Relaxed point defects in Ca5SiGa19 (I4)

Each is one defect in a periodic cell, named by the atoms that it adds and removes. Nearby atoms may have rearranged, and its site needn't be the most stable one. Unless it was free, the lattice is the bulk crystal's, which may come from another functional.

One interstitial H atom (Ca5Ga19HSi), relaxed in r2SCAN with the lattice free:
26
Lattice="4.5347 -4.792 -5.2271 0.4629 10.0582 10.4393 9.0532 -9.6239 0.0229" pbc="T T T"
Ga 6.385 -5.766 -2.683
Ga 10.954 -10.462 -2.523
Ga 8.197 -6.838 -1.238
Ca 7.452 -3.757 -0.047
Ca 3.749 -1.815 0.068
Ga 8.251 -6.696 1.238
Ga 6.671 -0.746 1.266
Ga 2.845 1.131 1.259
Ga 13.02 -6.397 2.492
Ga 9.297 -4.638 2.515
Ga 5.574 -2.825 2.5
Ga 4.921 0.525 2.543
Ga 8.489 -1.656 2.769
Ga 1.032 2.048 2.763
Ga 7.452 -3.693 4.048
H 4.558 -0.277 4.013
Ga 5.905 2.467 4.01
Ga 11.147 -5.568 4.056
Ca 10.365 -2.507 5.186
Ca 6.604 -0.703 5.184
Ca 4.996 5.247 5.25
Ga 9.527 0.438 6.387
Ga 5.795 2.265 6.456
Ga 3.17 6.168 7.758
Ga 7.613 1.208 7.894
Si 4.994 5.223 9.19
